Relaxed structures from a DFT study of Ru at the Σ5 (210)[001] symmetric tilt grain boundary in fcc Rh

They can include metastable forms and reference structures, such as a clean host or a free molecule. Learned potentials proposed many of the starting structures, and made any amorphous part.

A periodic cell (Rh149Ru), relaxed in r2SCAN with the first 25 atoms held:
150
Lattice="9.5015 -4.2492 0 0 8.4984 0 0 0 26.248" pbc="T T T"
Rh 6.651 -1.635 1.146
Rh 0.95 2.614 1.146
Rh 4.751 2.614 1.146
Rh 8.551 2.614 1.146
Rh 2.85 6.863 1.146
Rh 8.551 -3.368 1.787
Rh 2.85 0.881 1.787
Rh 6.651 0.881 1.787
Rh 0.95 5.13 1.787
Rh 4.751 5.13 1.787
Rh 8.551 -3.421 24.378
Rh 2.85 0.828 24.378
Rh 6.651 0.828 24.378
Rh 0.95 5.077 24.378
Rh 4.751 5.077 24.378
Rh 6.651 -1.704 25.025
Rh 0.95 2.545 25.025
Rh 4.751 2.545 25.025
Rh 8.551 2.545 25.025
Rh 2.85 6.794 25.025
Rh 0.95 0.021 26.214
Rh 4.751 0.021 26.214
Rh 8.551 0.021 26.214
Rh 2.85 4.27 26.214
Rh 6.651 4.27 26.214
Rh 4.751 -0.815 2.693
Rh 8.552 -0.815 2.693
Rh 2.851 3.434 2.693
Rh 6.651 3.434 2.693
Rh 0.95 7.683 2.693
Rh 6.651 -2.535 3.579
Rh 0.95 1.713 3.578
Rh 4.751 1.714 3.579
Rh 8.552 1.714 3.579
Rh 2.85 5.963 3.579
Rh 2.85 0.031 4.379
Rh 6.651 0.031 4.378
Rh 0.95 4.28 4.381
Rh 4.751 4.281 4.378
Rh 8.551 4.281 4.379
Rh 4.751 -1.671 5.248
Rh 8.55 -1.672 5.249
Rh 2.851 2.578 5.249
Rh 6.651 2.578 5.248
Rh 0.95 6.827 5.249
Rh 0.951 0.885 6.128
Rh 4.751 0.885 6.128
Rh 8.552 0.885 6.129
Rh 2.852 5.134 6.129
Rh 6.652 5.134 6.127
Rh 2.851 -0.803 6.914
Rh 6.651 -0.803 6.915
Rh 0.951 3.447 6.914
Rh 4.752 3.447 6.915
Rh 8.552 3.446 6.914
Rh 8.553 -2.499 7.8
Rh 2.851 1.75 7.799
Rh 6.653 1.751 7.798
Rh 0.951 6 7.799
Rh 4.751 6 7.797
Rh 4.752 0.048 8.665
Rh 8.553 0.048 8.668
Rh 0.951 0.05 8.67
Rh 2.851 4.297 8.668
Rh 6.652 4.297 8.665
Rh 6.653 -1.634 9.461
Rh 0.951 2.616 9.462
Rh 4.75 2.615 9.461
Rh 8.553 2.616 9.464
Rh 2.85 6.865 9.464
Rh 8.553 -3.357 10.354
Rh 2.85 0.892 10.354
Rh 6.652 0.888 10.35
Rh 0.951 5.137 10.354
Rh 4.751 5.138 10.35
Rh 4.752 -0.813 11.254
Rh 8.554 -0.814 11.261
Rh 2.85 3.435 11.261
Rh 6.652 3.436 11.253
Rh 0.951 7.687 11.256
Rh 6.651 -2.528 11.9
Rh 0.951 1.728 11.938
Rh 4.753 1.721 11.9
Rh 8.549 1.722 11.902
Rh 2.855 5.971 11.902
Rh 2.857 -0.012 13.109
Rh 6.652 -0.01 13.094
Rh 0.952 4.245 13.099
Rh 4.755 4.239 13.094
Rh 8.549 4.237 13.11
Rh 6.645 -2.608 14.267
Ru 0.95 1.613 14.277
Rh 4.757 1.642 14.267
Rh 8.552 1.637 14.274
Rh 2.851 5.887 14.273
Rh 4.756 -0.876 14.914
Rh 8.573 -0.89 14.885
Rh 2.832 3.36 14.885
Rh 6.649 3.373 14.915
Rh 0.952 7.63 14.889
Rh 8.566 -3.424 15.794
Rh 2.837 0.826 15.794
Rh 6.65 0.825 15.819
Rh 0.951 5.067 15.82
Rh 4.752 5.075 15.818
Rh 6.658 -1.708 16.699
Rh 0.951 2.539 16.68
Rh 4.745 2.542 16.699
Rh 8.551 2.543 16.702
Rh 2.852 6.793 16.702
Rh 0.951 -0.025 17.503
Rh 4.758 -0.026 17.503
Rh 8.553 -0.026 17.497
Rh 2.852 4.223 17.497
Rh 6.646 4.224 17.504
Rh 8.553 -2.57 18.368
Rh 2.85 1.679 18.368
Rh 6.651 1.681 18.369
Rh 0.951 5.929 18.368
Rh 4.752 5.931 18.369
Rh 2.851 -0.872 19.248
Rh 8.552 3.377 19.248
Rh 6.655 -0.875 19.251
Rh 0.951 3.377 19.252
Rh 4.747 3.374 19.251
Rh 0.951 0.816 20.035
Rh 4.752 0.813 20.034
Rh 8.552 0.815 20.034
Rh 2.851 5.064 20.034
Rh 6.651 5.062 20.034
Rh 4.752 -1.736 20.919
Rh 8.551 -1.736 20.918
Rh 2.853 2.513 20.918
Rh 6.651 2.514 20.919
Rh 0.951 6.762 20.919
Rh 2.851 -0.033 21.788
Rh 6.651 -0.033 21.789
Rh 0.95 4.216 21.79
Rh 4.751 4.216 21.789
Rh 8.552 4.216 21.788
Rh 6.651 -2.6 22.585
Rh 4.752 1.649 22.585
Rh 0.951 1.651 22.583
Rh 8.552 1.651 22.583
Rh 2.851 5.9 22.583
Rh 4.751 -0.873 23.474
Rh 8.552 -0.873 23.473
Rh 2.851 3.376 23.473
Rh 6.651 3.377 23.474
Rh 0.951 7.626 23.473

A periodic cell (Rh149Ru), relaxed in r2SCAN with the first 25 atoms held:
150
Lattice="9.5015 -4.2492 0 0 8.4984 0 0 0 26.248" pbc="T T T"
Rh 6.651 -1.635 1.146
Rh 0.95 2.614 1.146
Rh 4.751 2.614 1.146
Rh 8.551 2.614 1.146
Rh 2.85 6.863 1.146
Rh 8.551 -3.368 1.787
Rh 2.85 0.881 1.787
Rh 6.651 0.881 1.787
Rh 0.95 5.13 1.787
Rh 4.751 5.13 1.787
Rh 8.551 -3.421 24.378
Rh 2.85 0.828 24.378
Rh 6.651 0.828 24.378
Rh 0.95 5.077 24.378
Rh 4.751 5.077 24.378
Rh 6.651 -1.704 25.025
Rh 0.95 2.545 25.025
Rh 4.751 2.545 25.025
Rh 8.551 2.545 25.025
Rh 2.85 6.794 25.025
Rh 0.95 0.021 26.214
Rh 4.751 0.021 26.214
Rh 8.551 0.021 26.214
Rh 2.85 4.27 26.214
Rh 6.651 4.27 26.214
Rh 4.751 -0.819 2.693
Rh 8.552 -0.819 2.694
Rh 2.851 3.43 2.694
Rh 6.651 3.431 2.694
Rh 0.95 7.681 2.694
Rh 6.651 -2.542 3.578
Rh 0.951 1.709 3.58
Rh 4.751 1.708 3.578
Rh 8.552 1.709 3.579
Rh 2.851 5.958 3.579
Rh 2.851 0.024 4.379
Rh 6.652 0.024 4.378
Rh 0.95 4.274 4.378
Rh 4.751 4.273 4.378
Rh 8.551 4.274 4.379
Rh 4.751 -1.681 5.248
Rh 8.55 -1.681 5.249
Rh 2.852 2.568 5.249
Rh 6.651 2.568 5.248
Rh 0.95 6.817 5.248
Rh 0.951 0.873 6.128
Rh 4.753 0.87 6.128
Rh 8.553 0.872 6.129
Rh 2.852 5.121 6.128
Rh 6.652 5.12 6.128
Rh 2.851 -0.817 6.916
Rh 6.656 -0.82 6.913
Rh 0.951 3.432 6.912
Rh 4.748 3.429 6.913
Rh 8.552 3.432 6.916
Rh 8.554 -2.517 7.798
Rh 2.852 1.732 7.798
Rh 6.653 1.734 7.796
Rh 0.952 5.982 7.797
Rh 4.753 5.983 7.796
Rh 0.952 0.027 8.661
Rh 4.758 0.027 8.661
Rh 8.553 0.026 8.668
Rh 2.852 4.275 8.668
Rh 6.647 4.276 8.661
Rh 6.659 -1.656 9.464
Rh 0.952 2.592 9.48
Rh 4.746 2.593 9.464
Rh 8.552 2.595 9.462
Rh 2.853 6.844 9.461
Rh 6.651 0.873 10.346
Rh 0.951 5.116 10.344
Rh 4.754 5.122 10.346
Rh 8.568 -3.375 10.371
Rh 2.836 0.874 10.371
Rh 4.755 -0.832 11.25
Rh 6.65 3.417 11.25
Rh 8.573 -0.845 11.279
Rh 2.832 3.404 11.279
Rh 0.952 7.675 11.276
Rh 6.646 -2.554 11.901
Ru 0.952 1.67 11.891
Rh 4.759 1.695 11.901
Rh 8.554 1.691 11.895
Rh 2.852 5.939 11.895
Rh 2.857 -0.006 13.068
Rh 6.652 -0.004 13.082
Rh 0.953 4.243 13.076
Rh 4.756 4.245 13.082
Rh 8.551 4.244 13.067
Rh 0.951 1.682 14.233
Rh 6.651 -2.574 14.269
Rh 4.753 1.675 14.269
Rh 8.548 1.675 14.267
Rh 2.856 5.925 14.267
Rh 4.754 -0.85 14.91
Rh 8.554 -0.851 14.903
Rh 2.853 3.398 14.903
Rh 6.653 3.399 14.91
Rh 0.953 7.65 14.907
Rh 8.553 -3.398 15.81
Rh 6.652 0.847 15.816
Rh 2.851 0.851 15.81
Rh 0.951 5.097 15.809
Rh 4.753 5.097 15.816
Rh 6.654 -1.679 16.703
Rh 0.951 2.571 16.701
Rh 4.75 2.57 16.703
Rh 8.554 2.572 16.7
Rh 2.851 6.821 16.7
Rh 0.952 0.005 17.495
Rh 4.752 0.002 17.5
Rh 8.554 0.003 17.496
Rh 2.852 4.252 17.496
Rh 6.653 4.252 17.5
Rh 8.553 -2.546 18.367
Rh 2.851 1.704 18.367
Rh 6.653 1.704 18.369
Rh 0.951 5.953 18.367
Rh 4.751 5.953 18.369
Rh 2.851 -0.853 19.25
Rh 6.651 -0.853 19.25
Rh 0.951 3.396 19.25
Rh 4.752 3.397 19.25
Rh 8.553 3.396 19.25
Rh 0.952 0.833 20.034
Rh 4.752 0.833 20.035
Rh 8.553 0.832 20.034
Rh 2.852 5.082 20.034
Rh 6.653 5.082 20.035
Rh 4.752 -1.722 20.919
Rh 8.552 -1.723 20.918
Rh 2.852 2.527 20.918
Rh 6.652 2.527 20.919
Rh 0.951 6.776 20.918
Rh 2.851 -0.023 21.788
Rh 6.652 -0.023 21.788
Rh 0.951 4.225 21.785
Rh 4.751 4.226 21.788
Rh 8.552 4.226 21.788
Rh 6.652 -2.591 22.583
Rh 0.951 1.658 22.584
Rh 4.752 1.658 22.584
Rh 8.553 1.658 22.583
Rh 2.851 5.907 22.583
Rh 4.751 -0.868 23.474
Rh 8.552 -0.868 23.474
Rh 2.851 3.382 23.474
Rh 6.652 3.381 23.474
Rh 0.951 7.63 23.474

A periodic cell (Rh149Ru), relaxed in r2SCAN with the first 25 atoms held:
150
Lattice="9.5015 -4.2492 0 0 8.4984 0 0 0 26.248" pbc="T T T"
Rh 6.651 -1.635 1.146
Rh 0.95 2.614 1.146
Rh 4.751 2.614 1.146
Rh 8.551 2.614 1.146
Rh 2.85 6.863 1.146
Rh 8.551 -3.368 1.787
Rh 2.85 0.881 1.787
Rh 6.651 0.881 1.787
Rh 0.95 5.13 1.787
Rh 4.751 5.13 1.787
Rh 8.551 -3.421 24.378
Rh 2.85 0.828 24.378
Rh 6.651 0.828 24.378
Rh 0.95 5.077 24.378
Rh 4.751 5.077 24.378
Rh 6.651 -1.704 25.025
Rh 0.95 2.545 25.025
Rh 4.751 2.545 25.025
Rh 8.551 2.545 25.025
Rh 2.85 6.794 25.025
Rh 0.95 0.021 26.214
Rh 4.751 0.021 26.214
Rh 8.551 0.021 26.214
Rh 2.85 4.27 26.214
Rh 6.651 4.27 26.214
Rh 4.751 -0.814 2.693
Rh 8.552 -0.814 2.693
Rh 2.851 3.435 2.693
Rh 6.652 3.435 2.693
Rh 0.951 7.685 2.693
Rh 6.651 -2.534 3.579
Rh 0.95 1.716 3.579
Rh 4.751 1.716 3.579
Rh 8.552 1.716 3.579
Rh 2.851 5.965 3.579
Rh 2.851 0.033 4.378
Rh 6.651 0.034 4.378
Rh 0.951 4.283 4.378
Rh 4.751 4.283 4.378
Rh 8.552 4.283 4.379
Rh 4.751 -1.669 5.248
Rh 8.552 -1.669 5.248
Rh 2.85 2.58 5.248
Rh 6.651 2.58 5.248
Rh 0.95 6.83 5.248
Rh 0.951 0.888 6.128
Rh 4.752 0.888 6.128
Rh 8.553 0.888 6.128
Rh 2.852 5.137 6.128
Rh 6.652 5.137 6.128
Rh 2.851 -0.8 6.914
Rh 6.652 -0.799 6.914
Rh 0.951 3.45 6.913
Rh 4.751 3.45 6.913
Rh 8.552 3.45 6.914
Rh 8.553 -2.495 7.797
Rh 2.852 1.754 7.797
Rh 6.653 1.754 7.797
Rh 0.951 6.003 7.798
Rh 4.753 6.003 7.798
Rh 0.952 0.052 8.666
Rh 4.752 0.052 8.667
Rh 8.552 0.053 8.666
Rh 2.852 4.302 8.666
Rh 6.652 4.302 8.666
Rh 6.652 -1.63 9.462
Rh 0.951 2.62 9.46
Rh 4.752 2.62 9.46
Rh 8.553 2.619 9.462
Rh 2.852 6.869 9.463
Rh 8.552 -3.356 10.351
Rh 2.851 0.895 10.35
Rh 6.652 0.893 10.351
Rh 0.951 5.143 10.352
Rh 4.751 5.143 10.352
Rh 4.751 -0.806 11.261
Rh 8.552 -0.807 11.257
Rh 2.852 3.442 11.255
Rh 6.653 3.442 11.257
Rh 0.953 7.692 11.26
Rh 6.65 -2.521 11.904
Rh 0.949 1.728 11.899
Rh 4.754 1.728 11.899
Rh 8.555 1.728 11.904
Rh 2.852 5.978 11.905
Rh 2.853 0.002 13.109
Rh 6.648 -0.009 13.095
Rh 0.953 4.238 13.097
Rh 4.753 4.239 13.097
Rh 8.56 4.24 13.095
Rh 6.657 -2.615 14.271
Rh 0.957 1.637 14.273
Rh 4.746 1.637 14.272
Rh 8.547 1.634 14.271
Rh 2.852 5.894 14.27
Rh 4.743 -0.87 14.921
Rh 8.555 -0.879 14.912
Rh 2.853 3.362 14.909
Rh 6.652 3.37 14.912
Rh 0.962 7.628 14.921
Rh 8.551 -3.43 15.816
Ru 2.852 0.824 15.799
Rh 6.654 0.819 15.816
Rh 0.953 5.069 15.816
Rh 4.75 5.068 15.816
Rh 6.651 -1.707 16.701
Rh 0.963 2.533 16.697
Rh 4.74 2.533 16.697
Rh 8.553 2.542 16.701
Rh 2.852 6.806 16.696
Rh 0.96 -0.02 17.494
Rh 4.745 -0.02 17.494
Rh 8.55 -0.021 17.501
Rh 2.852 4.224 17.503
Rh 6.656 4.228 17.501
Rh 8.557 -2.569 18.369
Rh 2.852 1.669 18.352
Rh 6.648 1.681 18.369
Rh 0.952 5.93 18.368
Rh 4.751 5.93 18.368
Rh 0.952 3.373 19.246
Rh 4.751 3.373 19.246
Rh 2.851 -0.876 19.252
Rh 6.657 -0.877 19.253
Rh 8.547 3.372 19.253
Rh 0.953 0.813 20.034
Rh 4.75 0.813 20.034
Rh 8.553 0.814 20.035
Rh 2.852 5.061 20.034
Rh 6.652 5.063 20.035
Rh 4.752 -1.737 20.919
Rh 8.554 -1.738 20.919
Rh 2.851 2.513 20.923
Rh 6.65 2.511 20.919
Rh 0.951 6.761 20.919
Rh 2.851 -0.033 21.788
Rh 6.652 -0.036 21.789
Rh 0.951 4.214 21.787
Rh 4.751 4.214 21.787
Rh 8.551 4.214 21.788
Rh 6.652 -2.6 22.584
Rh 0.95 1.65 22.583
Rh 4.753 1.65 22.583
Rh 8.552 1.649 22.584
Rh 2.851 5.898 22.583
Rh 4.751 -0.873 23.473
Rh 8.553 -0.873 23.474
Rh 2.851 3.377 23.476
Rh 6.651 3.376 23.474
Rh 0.951 7.625 23.473

A periodic cell (Rh149Ru), relaxed in r2SCAN with the first 25 atoms held:
150
Lattice="9.5015 -4.2492 0 0 8.4984 0 0 0 26.248" pbc="T T T"
Rh 6.651 -1.635 1.146
Rh 0.95 2.614 1.146
Rh 4.751 2.614 1.146
Rh 8.551 2.614 1.146
Rh 2.85 6.863 1.146
Rh 8.551 -3.368 1.787
Rh 2.85 0.881 1.787
Rh 6.651 0.881 1.787
Rh 0.95 5.13 1.787
Rh 4.751 5.13 1.787
Rh 8.551 -3.421 24.378
Rh 2.85 0.828 24.378
Rh 6.651 0.828 24.378
Rh 0.95 5.077 24.378
Rh 4.751 5.077 24.378
Rh 6.651 -1.704 25.025
Rh 0.95 2.545 25.025
Rh 4.751 2.545 25.025
Rh 8.551 2.545 25.025
Rh 2.85 6.794 25.025
Rh 0.95 0.021 26.214
Rh 4.751 0.021 26.214
Rh 8.551 0.021 26.214
Rh 2.85 4.27 26.214
Rh 6.651 4.27 26.214
Rh 4.751 -0.819 2.694
Rh 8.553 -0.819 2.693
Rh 2.851 3.431 2.691
Rh 6.651 3.43 2.694
Rh 0.95 7.679 2.694
Rh 6.651 -2.542 3.579
Rh 0.949 1.708 3.579
Rh 4.752 1.708 3.579
Rh 8.552 1.707 3.579
Rh 2.851 5.956 3.579
Rh 2.85 0.024 4.379
Rh 6.651 0.021 4.378
Rh 0.951 4.271 4.38
Rh 4.751 4.271 4.38
Rh 8.551 4.271 4.378
Rh 4.751 -1.683 5.248
Rh 8.553 -1.684 5.248
Rh 2.85 2.567 5.244
Rh 6.649 2.565 5.247
Rh 0.95 6.816 5.248
Rh 0.953 0.869 6.128
Rh 4.75 0.869 6.129
Rh 8.553 0.87 6.128
Rh 2.852 5.117 6.129
Rh 6.652 5.119 6.128
Rh 2.851 -0.822 6.912
Rh 6.657 -0.822 6.91
Rh 0.951 3.427 6.918
Rh 4.751 3.427 6.918
Rh 8.547 3.427 6.91
Rh 8.557 -2.517 7.796
Rh 2.852 1.72 7.815
Rh 6.649 1.733 7.796
Rh 0.952 5.982 7.798
Rh 4.751 5.982 7.798
Rh 0.959 0.031 8.671
Rh 4.745 0.031 8.671
Rh 8.55 0.03 8.664
Rh 2.852 4.276 8.662
Rh 6.655 4.279 8.664
Rh 6.652 -1.656 9.462
Rh 0.963 2.584 9.466
Rh 4.74 2.584 9.466
Rh 8.553 2.593 9.462
Rh 2.852 6.857 9.466
Rh 8.551 -3.383 10.349
Rh 6.653 0.866 10.349
Rh 0.953 5.116 10.349
Rh 4.75 5.116 10.349
Ru 2.851 0.872 10.364
Rh 4.743 -0.827 11.242
Rh 0.961 7.672 11.242
Rh 8.554 -0.835 11.252
Rh 2.852 3.407 11.254
Rh 6.651 3.414 11.251
Rh 6.658 -2.562 11.897
Rh 0.959 1.689 11.896
Rh 4.745 1.689 11.896
Rh 8.547 1.687 11.897
Rh 2.852 5.949 11.899
Rh 2.853 0.005 13.065
Rh 6.647 -0.008 13.081
Rh 0.953 4.24 13.079
Rh 4.754 4.24 13.08
Rh 8.56 4.241 13.081
Rh 6.65 -2.574 14.266
Rh 0.948 1.676 14.271
Rh 4.754 1.676 14.271
Rh 8.553 1.675 14.266
Rh 2.851 5.924 14.265
Rh 8.553 -0.85 14.907
Rh 4.751 -0.849 14.903
Rh 2.853 3.399 14.909
Rh 6.654 3.399 14.907
Rh 0.954 7.649 14.903
Rh 8.552 -3.402 15.814
Rh 2.851 0.849 15.815
Rh 6.652 0.847 15.814
Rh 0.951 5.097 15.813
Rh 4.751 5.097 15.813
Rh 6.652 -1.68 16.702
Rh 0.95 2.57 16.704
Rh 4.752 2.57 16.704
Rh 8.552 2.569 16.702
Rh 2.851 6.819 16.7
Rh 0.952 0.001 17.498
Rh 4.752 0.001 17.498
Rh 8.552 0.002 17.498
Rh 2.852 4.251 17.499
Rh 6.653 4.251 17.498
Rh 8.552 -2.547 18.369
Rh 2.851 1.702 18.369
Rh 6.652 1.703 18.369
Rh 0.951 5.951 18.369
Rh 4.752 5.952 18.369
Rh 2.851 -0.854 19.25
Rh 6.651 -0.854 19.251
Rh 0.951 3.396 19.252
Rh 4.751 3.395 19.252
Rh 8.552 3.395 19.25
Rh 0.951 0.832 20.035
Rh 4.752 0.832 20.035
Rh 8.552 0.832 20.035
Rh 2.852 5.081 20.035
Rh 6.652 5.081 20.035
Rh 4.752 -1.723 20.919
Rh 8.552 -1.723 20.919
Rh 2.851 2.526 20.919
Rh 6.652 2.526 20.92
Rh 0.951 6.776 20.919
Rh 2.851 -0.024 21.788
Rh 6.651 -0.023 21.788
Rh 0.951 4.226 21.789
Rh 4.751 4.226 21.789
Rh 8.552 4.226 21.788
Rh 6.652 -2.591 22.584
Rh 0.951 1.658 22.583
Rh 4.751 1.658 22.583
Rh 8.552 1.658 22.584
Rh 2.851 5.907 22.584
Rh 4.751 -0.868 23.474
Rh 8.552 -0.868 23.474
Rh 2.851 3.381 23.474
Rh 6.652 3.381 23.474
Rh 0.951 7.631 23.474

A periodic cell (Rh149Ru), relaxed in r2SCAN with the first 25 atoms held:
150
Lattice="9.5015 -4.2492 0 0 8.4984 0 0 0 26.248" pbc="T T T"
Rh 6.651 -1.635 1.146
Rh 0.95 2.614 1.146
Rh 4.751 2.614 1.146
Rh 8.551 2.614 1.146
Rh 2.85 6.863 1.146
Rh 8.551 -3.368 1.787
Rh 2.85 0.881 1.787
Rh 6.651 0.881 1.787
Rh 0.95 5.13 1.787
Rh 4.751 5.13 1.787
Rh 8.551 -3.421 24.378
Rh 2.85 0.828 24.378
Rh 6.651 0.828 24.378
Rh 0.95 5.077 24.378
Rh 4.751 5.077 24.378
Rh 6.651 -1.704 25.025
Rh 0.95 2.545 25.025
Rh 4.751 2.545 25.025
Rh 8.551 2.545 25.025
Rh 2.85 6.794 25.025
Rh 0.95 0.021 26.214
Rh 4.751 0.021 26.214
Rh 8.551 0.021 26.214
Rh 2.85 4.27 26.214
Rh 6.651 4.27 26.214
Rh 4.751 -0.813 2.693
Rh 8.552 -0.813 2.693
Rh 2.851 3.436 2.693
Rh 6.652 3.436 2.693
Rh 0.951 7.685 2.693
Rh 6.651 -2.533 3.579
Rh 0.951 1.716 3.579
Rh 4.751 1.716 3.579
Rh 8.552 1.717 3.579
Rh 2.851 5.966 3.579
Rh 2.851 0.035 4.378
Rh 6.652 0.035 4.378
Rh 0.951 4.284 4.378
Rh 4.751 4.284 4.378
Rh 8.552 4.284 4.378
Rh 4.751 -1.667 5.248
Rh 8.552 -1.667 5.248
Rh 2.851 2.582 5.248
Rh 6.651 2.582 5.248
Rh 0.951 6.831 5.248
Rh 0.952 0.889 6.128
Rh 4.753 0.89 6.128
Rh 8.553 0.89 6.128
Rh 2.852 5.139 6.128
Rh 6.652 5.139 6.128
Rh 2.852 -0.798 6.914
Rh 6.652 -0.797 6.913
Rh 0.951 3.452 6.914
Rh 4.752 3.452 6.913
Rh 8.553 3.451 6.914
Rh 8.553 -2.493 7.797
Rh 2.853 1.756 7.797
Rh 6.653 1.756 7.797
Rh 0.952 6.005 7.798
Rh 4.753 6.006 7.797
Rh 0.952 0.054 8.667
Rh 4.752 0.055 8.665
Rh 8.553 0.055 8.666
Rh 2.853 4.305 8.666
Rh 6.653 4.304 8.666
Rh 6.653 -1.627 9.461
Rh 0.952 2.623 9.457
Rh 4.753 2.622 9.461
Rh 8.554 2.623 9.462
Rh 2.852 6.872 9.463
Rh 8.554 -3.351 10.352
Rh 2.851 0.899 10.352
Rh 6.652 0.897 10.351
Rh 0.952 5.147 10.353
Rh 4.753 5.146 10.351
Rh 4.751 -0.804 11.256
Rh 8.552 -0.803 11.255
Rh 2.854 3.446 11.255
Rh 6.655 3.445 11.256
Rh 0.952 7.697 11.261
Rh 6.654 -2.518 11.904
Rh 0.953 1.741 11.902
Rh 4.752 1.732 11.904
Rh 8.551 1.73 11.904
Rh 2.854 5.98 11.904
Rh 2.853 0.001 13.098
Rh 6.647 0.002 13.082
Rh 0.954 4.24 13.094
Rh 4.761 4.251 13.083
Rh 8.555 4.25 13.098
Rh 6.656 -2.611 14.273
Rh 0.951 1.626 14.277
Rh 4.749 1.638 14.273
Rh 8.555 1.641 14.272
Rh 2.85 5.89 14.273
Rh 4.759 -0.882 14.902
Rh 8.561 -0.878 14.922
Rh 2.847 3.371 14.922
Rh 6.649 3.367 14.902
Rh 0.953 7.62 14.902
Rh 8.561 -3.419 15.823
Rh 2.845 0.829 15.823
Rh 6.653 0.822 15.817
Rh 0.952 5.054 15.82
Rh 4.752 5.071 15.817
Rh 6.647 -1.706 16.701
Ru 0.951 2.544 16.695
Rh 4.758 2.543 16.701
Rh 8.555 2.543 16.702
Rh 2.85 6.792 16.702
Rh 0.953 -0.011 17.494
Rh 4.753 -0.021 17.501
Rh 8.566 -0.033 17.494
Rh 2.84 4.216 17.494
Rh 6.653 4.228 17.501
Rh 8.563 -2.565 18.36
Rh 2.842 1.684 18.36
Rh 6.648 1.688 18.373
Rh 0.952 5.93 18.373
Rh 4.757 5.937 18.373
Rh 2.851 -0.872 19.248
Rh 6.657 -0.872 19.248
Rh 0.952 3.369 19.232
Rh 4.748 3.378 19.248
Rh 8.554 3.377 19.248
Rh 0.952 0.814 20.038
Rh 4.757 0.813 20.038
Rh 8.553 0.813 20.033
Rh 2.852 5.063 20.033
Rh 6.649 5.062 20.039
Rh 4.752 -1.735 20.919
Rh 8.554 -1.737 20.917
Rh 2.851 2.512 20.917
Rh 6.652 2.514 20.919
Rh 0.952 6.761 20.918
Rh 2.852 -0.033 21.787
Rh 6.654 -0.035 21.788
Rh 0.951 4.216 21.789
Rh 4.749 4.215 21.789
Rh 8.552 4.216 21.787
Rh 6.652 -2.601 22.584
Rh 4.752 1.649 22.584
Rh 0.951 1.651 22.583
Rh 8.553 1.65 22.583
Rh 2.851 5.899 22.583
Rh 4.751 -0.873 23.473
Rh 8.552 -0.873 23.472
Rh 2.852 3.377 23.472
Rh 6.652 3.376 23.473
Rh 0.951 7.625 23.473
